Relaxed structures from a DFT study of these cases:
- the sublimation Rh2(C8H10F3N2)4(s) → Rh2(C8H10F3N2)4(g) (C8H10F3N2 has SMILES CC(C)(C)c1cc(C(F)(F)F)[n-]n1); molecular crystal, 2 formula units per primitive cell, an ordered model of a disordered crystal
- the sublimation 1/2 Rh2(C8H10F3N2)4(s) → RhC16F6H20N4(g) (C8H10F3N2 has SMILES CC(C)(C)c1cc(C(F)(F)F)[n-]n1); molecular crystal, 2 formula units per primitive cell, an ordered model of a disordered crystal
- solid Rh2(C8H10F3N2)4 (C8H10F3N2 has SMILES CC(C)(C)c1cc(C(F)(F)F)[n-]n1); molecular crystal, 2 formula units per primitive cell, an ordered model of a disordered crystal
- gaseous Rh2(C8H10F3N2)4 (C8H10F3N2 has SMILES CC(C)(C)c1cc(C(F)(F)F)[n-]n1); 2 formula units per primitive cell, an ordered model of a disordered crystal
- gaseous RhC16F6H20N4, the monomer of Rh2(C8H10F3N2)4 (C8H10F3N2 has SMILES CC(C)(C)c1cc(C(F)(F)F)[n-]n1); 2 formula units per primitive cell, an ordered model of a disordered crystal

They can include metastable forms, forms that only their symmetry keeps from distorting, and reference structures, such as a clean host or a free molecule. Many lattices were held, and may come from another functional.

The crystal (Rh2(C8H10F3N2)4), relaxed in rev-vdW-DF2 with the lattice free:
{"group": "I4_1/a", "origin": 2, "cell": {"a": 19.165, "c": 10.168}, "sites": [["C", "16f", 0.044, 0.0311, 0.3274], ["C", "16f", 0.0709, 0.1573, 0.2794], ["C", "16f", 0.0889, 0.1071, 0.5054], ["C", "16f", 0.0929, 0.0928, 0.3595], ["C", "16f", 0.0932, 0.1047, 0.7243], ["C", "16f", 0.1057, 0.0861, 0.8636], ["C", "16f", 0.1163, 0.0695, 0.612], ["C", "16f", 0.1682, 0.0736, 0.3222], ["F", "16f", 0.0509, 0.0514, 0.9215], ["F", "16f", 0.1066, 0.3679, 0.3086], ["F", "16f", 0.1626, 0.0434, 0.875], ["H", "16f", 0.01, 0.4574, 0.3568], ["H", "16f", 0.0166, 0.173, 0.302], ["H", "16f", 0.0445, 0.0205, 0.2208], ["H", "16f", 0.0484, 0.3562, 0.9523], ["H", "16f", 0.0607, 0.4832, 0.6211], ["H", "16f", 0.0728, 0.1451, 0.1737], ["H", "16f", 0.1329, 0.4541, 0.9068], ["H", "16f", 0.1482, 0.0227, 0.6093], ["H", "16f", 0.1712, 0.0619, 0.2164], ["H", "16f", 0.1864, 0.0272, 0.3764], ["N", "16f", 0.0521, 0.161, 0.5548], ["N", "16f", 0.0538, 0.1602, 0.689], ["Rh", "8e", 0, 0.25, 0.511]]}

A free molecule (32 C, 12 F, 40 H, 8 N and 2 Rh atoms), relaxed in rev-vdW-DF2:
94
pbc="F F F"
H 3.573 -0.256 3.773
H -3.555 0.092 -3.797
H -3.757 -0.834 3.5
H 3.74 0.998 -3.476
H 4.403 -4.013 2.475
H 4.704 -2.503 1.57
H 4.534 -2.467 3.346
H 2.403 -4.538 1.057
H 1.086 -3.37 0.849
H 2.691 -3.064 0.099
H 2.129 -4.435 3.556
H 2.246 -2.877 4.42
H 0.827 -3.225 3.398
H -3.546 -3.966 -3.648
H -4.126 -2.874 -2.361
H -4.022 -2.299 -4.046
H -1.439 -4.445 -2.378
H -0.387 -3.138 -1.806
H -1.997 -3.399 -1.049
H -1.268 -3.581 -4.735
H -1.733 -1.901 -5.123
H -0.242 -2.223 -4.2
H -3.444 3.091 4.494
H -2.195 1.842 4.758
H -3.904 1.373 4.55
H -2.179 4.032 2.546
H -1.672 3.007 1.191
H -0.888 2.832 2.799
H -4.571 3.324 2.216
H -5.022 1.597 2.257
H -4.103 2.245 0.873
H 2.587 4.888 -3.321
H 1.618 3.535 -3.968
H 3.392 3.393 -3.849
H 1.214 4.951 -1.224
H 0.973 3.501 -0.234
H 0.194 3.632 -1.848
H 3.71 4.692 -1.037
H 3.518 3.203 -0.072
H 4.509 3.181 -1.555
F -3.355 -3.515 1.099
F -2.919 -3.523 3.249
F -1.285 -3.754 1.785
F 3.977 -2.279 -1.951
F 3.487 -1.765 -4.027
F 1.983 -2.738 -2.739
F 1.279 2.527 4.098
F 3.422 2.565 3.633
F 1.95 3.248 2.139
F -1.901 3.266 -3.246
F -3.99 2.723 -2.855
F -2.647 3.243 -1.184
C 2.817 -0.216 2.995
C -2.801 0.065 -3.017
C -2.986 -0.648 2.76
C 2.97 0.8 -2.738
C -2.277 -1.611 2.036
C 2.499 -0.455 -2.339
C 2.125 0.919 2.562
C -2.347 1.148 -2.258
C 2.324 -1.273 2.212
C -2.075 -1.045 -2.553
C -2.485 0.589 2.323
C 2.236 1.729 -1.982
N -1.404 -1.003 1.206
N 1.544 -0.303 -1.398
N 1.262 0.577 1.583
N -1.402 0.729 -1.391
N 1.396 -0.765 1.376
N -1.248 -0.614 -1.579
N -1.538 0.342 1.394
N 1.39 1.037 -1.191
C -2.452 -3.084 2.046
C 2.976 -1.793 -2.763
C 2.197 2.3 3.097
C -2.721 2.577 -2.38
C 4.162 -2.939 2.423
C 2.179 -3.462 0.987
C 1.916 -3.357 3.486
C -3.532 -2.926 -3.286
C -1.441 -3.412 -1.998
C -1.282 -2.547 -4.355
C -3.124 2.074 4.216
C -1.841 3.017 2.284
C -4.233 2.306 1.964
C 2.494 3.791 -3.353
C 1.103 3.856 -1.273
C 3.599 3.597 -1.096
C 2.643 -2.75 2.267
C -2.082 -2.477 -3.036
C -2.909 1.991 2.694
C 2.348 3.235 -1.925
Rh 0.122 -1.14 -0.168
Rh -0.122 1.14 0.168

A free molecule (32 C, 12 F, 40 H, 8 N and 2 Rh atoms), relaxed in rev-vdW-DF2:
94
pbc="F F F"
H 3.297 -0.383 4.083
H -3.406 0.203 -3.843
H -3.837 -0.824 3.35
H 3.834 0.957 -3.446
H 4.222 -4.117 2.731
H 4.622 -2.599 1.881
H 4.311 -2.589 3.638
H 2.332 -4.573 1.143
H 1.059 -3.374 0.854
H 2.726 -3.086 0.244
H 1.938 -2.979 4.519
H 0.598 -3.275 3.381
H 1.859 -4.516 3.614
H -0.998 -3.427 -4.82
H -1.425 -1.729 -5.176
H -0.006 -2.098 -4.16
H -3.353 -3.833 -3.913
H -4.02 -2.779 -2.636
H -3.786 -2.15 -4.29
H -0.332 -3.103 -1.819
H -1.993 -3.371 -1.19
H -1.352 -4.378 -2.513
H -2.94 3.1 4.597
H -1.614 1.905 4.528
H -3.295 1.362 4.774
H -2.264 4.054 2.373
H -2.102 3.025 0.936
H -0.907 2.914 2.28
H -4.625 3.258 2.689
H -4.989 1.522 2.859
H -4.488 2.174 1.277
H 4.348 3.479 -1.361
H 3.743 4.839 -2.347
H 4.241 3.325 -3.134
H 1.463 4.686 -3.493
H 0.468 3.217 -3.303
H 1.964 3.159 -4.271
H 2.21 3.634 0.042
H 1.638 4.968 -0.996
H 0.606 3.545 -0.752
F -3.432 -3.438 0.933
F -2.986 -3.546 3.077
F -1.364 -3.751 1.596
F 4.07 -2.286 -1.778
F 3.658 -1.821 -3.883
F 2.107 -2.765 -2.63
F 0.983 2.418 4.201
F 3.174 2.429 4.064
F 1.95 3.203 2.399
F -3.241 2.993 -3.413
F -3.727 2.795 -1.282
F -1.74 3.504 -1.878
C 2.639 -0.307 3.224
C -2.67 0.153 -3.049
C -3.026 -0.64 2.653
C 3.065 0.773 -2.703
C -2.304 -1.6 1.938
C 2.607 -0.473 -2.267
C 2.025 0.854 2.744
C -2.235 1.213 -2.247
C 2.223 -1.332 2.358
C -1.947 -0.968 -2.606
C -2.477 0.597 2.274
C 2.319 1.718 -1.98
N -1.377 -0.991 1.17
N 1.651 -0.3 -1.332
N 1.287 0.561 1.653
N -1.308 0.768 -1.374
N 1.415 -0.78 1.43
N -1.142 -0.568 -1.6
N -1.492 0.352 1.386
N 1.485 1.044 -1.158
C -2.515 -3.067 1.891
C 3.101 -1.82 -2.639
C 2.04 2.212 3.34
C -2.727 2.611 -2.211
C 4.006 -3.039 2.681
C 2.136 -3.491 1.079
C 1.674 -3.431 3.551
C -1.034 -2.408 -4.402
C -3.359 -2.806 -3.516
C -1.372 -3.358 -2.097
C -2.662 2.092 4.248
C -1.973 3.049 2.031
C -4.328 2.249 2.363
C 3.747 3.742 -2.244
C 1.5 3.592 -3.372
C 1.655 3.873 -0.875
C 2.507 -2.815 2.408
C -1.928 -2.38 -3.144
C -2.85 1.992 2.721
C 2.304 3.224 -2.106
Rh 0.192 -1.126 -0.157
Rh -0.048 1.152 0.198

A free molecule (16 C, 6 F, 20 H, 4 N and 1 Rh atoms, net moment 1 μB), relaxed in rev-vdW-DF2:
47
pbc="F F F"
H 3.274 1.102 3.449
H -3.79 1.58 -3.517
H 4.157 -2.696 3.755
H 4.635 -1.081 3.178
H 3.421 -1.246 4.478
H 3.59 -3.404 1.393
H 2.435 -2.453 0.421
H 4.05 -1.79 0.783
H 1.861 -3.635 3.244
H 1.095 -2.184 3.948
H 0.694 -2.683 2.285
H -3.553 -2.551 -2.664
H -4.159 -1.276 -1.567
H -4.189 -1.028 -3.33
H -1.263 -2.566 -1.409
H -0.304 -1.137 -1.334
H -1.936 -1.347 -0.316
H -1.377 -2.208 -3.954
H -2.001 -0.672 -4.616
H -0.446 -0.694 -3.752
F 0.561 3.7 2.941
F 2.757 3.747 2.869
F 1.58 3.958 1.017
F -2.191 4.879 -3.174
F -4.268 4.228 -2.874
F -3.075 4.948 -1.169
N 0.909 1.17 1.187
N -1.617 2.538 -1.178
Rh -0.231 0.195 -0.132
C 2.519 0.883 2.701
C -3.022 1.643 -2.752
C 1.703 1.824 2.037
C -2.57 2.807 -2.075
C 2.157 -0.371 2.181
C -2.271 0.627 -2.2
N 1.18 -0.158 1.271
N -1.434 1.204 -1.251
C 1.645 3.304 2.206
C -3.019 4.21 -2.307
C 3.785 -1.684 3.536
C 3.219 -2.388 1.19
C 1.507 -2.615 3.023
C -3.611 -1.463 -2.502
C -1.419 -1.483 -1.284
C -1.459 -1.124 -3.773
C 2.67 -1.757 2.485
C -2.2 -0.853 -2.447

A free molecule (16 C, 6 F, 20 H, 4 N and 1 Rh atoms, net moment 1 μB), relaxed in rev-vdW-DF2:
47
pbc="F F F"
H -2.741 -4.297 -0.378
H 2.71 4.322 0.337
H 0.441 -3.79 -3.14
H 0.65 -4.074 -1.387
H -0.831 -4.622 -2.212
H 0.85 -1.218 -2.804
H -0.178 -0.328 -1.77
H 1.129 -1.595 -1.107
H -1.275 -2.093 -3.97
H -2.555 -2.909 -3.03
H -2.261 -1.169 -2.799
H 2.591 2.883 3.022
H 1.316 2.07 3.971
H 2.277 1.148 2.778
H -0.835 1.24 2.83
H -1.132 1.622 1.137
H 0.166 0.335 1.786
H 0.876 4.622 2.241
H -0.625 4.097 1.438
H -0.387 3.795 3.184
F -4.546 -2.433 2.653
F -4.146 -4.474 1.938
F -2.894 -3.588 3.514
F 2.901 3.322 -3.61
F 3.91 4.58 -2.112
F 4.63 2.541 -2.514
N -1.969 -1.646 1.487
N 1.945 1.64 -1.486
Rh 0.004 -0.003 0.014
C -2.342 -3.373 0.028
C 2.319 3.386 -0.051
C -2.632 -2.79 1.289
C 2.594 2.795 -1.313
C -1.444 -2.495 -0.545
C 1.443 2.501 0.547
N -1.241 -1.464 0.361
N 1.241 1.459 -0.345
C -3.547 -3.313 2.345
C 3.5 3.303 -2.384
C -0.08 -3.819 -2.17
C 0.331 -1.369 -1.844
C -1.772 -2.137 -2.988
C 1.801 2.12 2.983
C -0.329 1.386 1.862
C 0.116 3.827 2.205
C -0.75 -2.464 -1.88
C 0.767 2.468 1.892

A free molecule (16 C, 6 F, 20 H, 4 N and 1 Rh atoms, net moment 3 μB), relaxed in rev-vdW-DF2:
47
pbc="F F F"
H 3.576 0.728 3.879
H -3.768 1.039 -3.617
H 3.614 -3.016 2.4
H 4.138 -1.561 1.507
H 4.099 -1.553 3.288
H 1.496 -3.113 1.121
H 0.366 -1.746 1.071
H 1.917 -1.66 0.177
H 1.389 -3.039 3.637
H 1.858 -1.561 4.522
H 0.33 -1.6 3.607
H -2.971 -2.892 -3.274
H -3.761 -1.898 -2.019
H -3.781 -1.373 -3.721
H -0.842 -2.904 -2.012
H -0.023 -1.402 -1.537
H -1.529 -1.905 -0.705
H -0.831 -2.091 -4.397
H -1.628 -0.554 -4.835
H -0.098 -0.532 -3.923
F 1.967 3.907 4.425
F 4.038 3.508 3.816
F 2.672 4.575 2.458
F -2.882 4.506 -3.179
F -4.803 3.522 -2.775
F -3.65 4.418 -1.126
N 1.396 2.169 1.842
N -1.878 2.261 -1.186
Rh -0.077 0.71 0.105
C 2.813 0.959 3.142
C -3.049 1.205 -2.822
C 2.342 2.245 2.775
C -2.847 2.4 -2.088
C 2.088 0.077 2.349
C -2.129 0.306 -2.292
N 1.244 0.835 1.57
N -1.44 0.969 -1.303
C 2.749 3.559 3.353
C -3.54 3.709 -2.277
C 3.581 -1.915 2.388
C 1.437 -2.013 1.104
C 1.378 -1.938 3.607
C -3.171 -1.86 -2.947
C -1.014 -1.868 -1.679
C -1.051 -1.068 -4.052
C 2.118 -1.433 2.348
C -1.841 -1.113 -2.725

A free molecule (16 C, 6 F, 20 H, 4 N and 1 Rh atoms, net moment 3 μB), relaxed in rev-vdW-DF2:
47
pbc="F F F"
H 2.414 -1.625 -4.308
H -2.594 0.318 3.805
H -0.536 0.388 -3.57
H -0.075 -0.897 -4.712
H -1.701 -0.904 -3.982
H -2.02 -1.466 -1.545
H -0.645 -1.858 -0.504
H -0.907 -0.157 -1.103
H -1.335 -3.28 -3.146
H 0.295 -3.293 -3.869
H 0.091 -3.672 -2.141
H -2.898 4.057 2.69
H -3.438 2.376 2.463
H -2.674 2.874 3.999
H -1.527 3.937 0.576
H -0.291 2.669 0.369
H -2.027 2.244 0.318
H 0.797 3.353 2.573
H -0.433 4.635 2.76
H -0.174 3.444 4.064
F 5.787 -1.655 -2.159
F 5.102 -1.263 -4.214
F 5.458 0.405 -2.825
F -0.172 -2.716 4.601
F -2.323 -2.378 4.288
F -1.08 -3.201 2.665
N 3.189 -0.661 -1.228
N 0.314 -0.614 2.547
Rh 0.922 -0.434 0.522
C 2.419 -1.33 -3.263
C -1.633 0.234 3.309
C 3.537 -0.957 -2.483
C -0.837 -0.909 3.208
C 1.342 -1.241 -2.387
C -0.925 1.232 2.617
N 1.845 -0.832 -1.173
N 0.257 0.691 2.188
C 4.963 -0.867 -2.91
C -1.098 -2.291 3.693
C -0.639 -0.685 -3.791
C -0.956 -1.233 -1.372
C -0.276 -3.039 -2.964
C -2.651 3.007 2.906
C -1.278 2.889 0.804
C -0.202 3.58 2.972
C -0.118 -1.542 -2.619
C -1.27 2.669 2.331
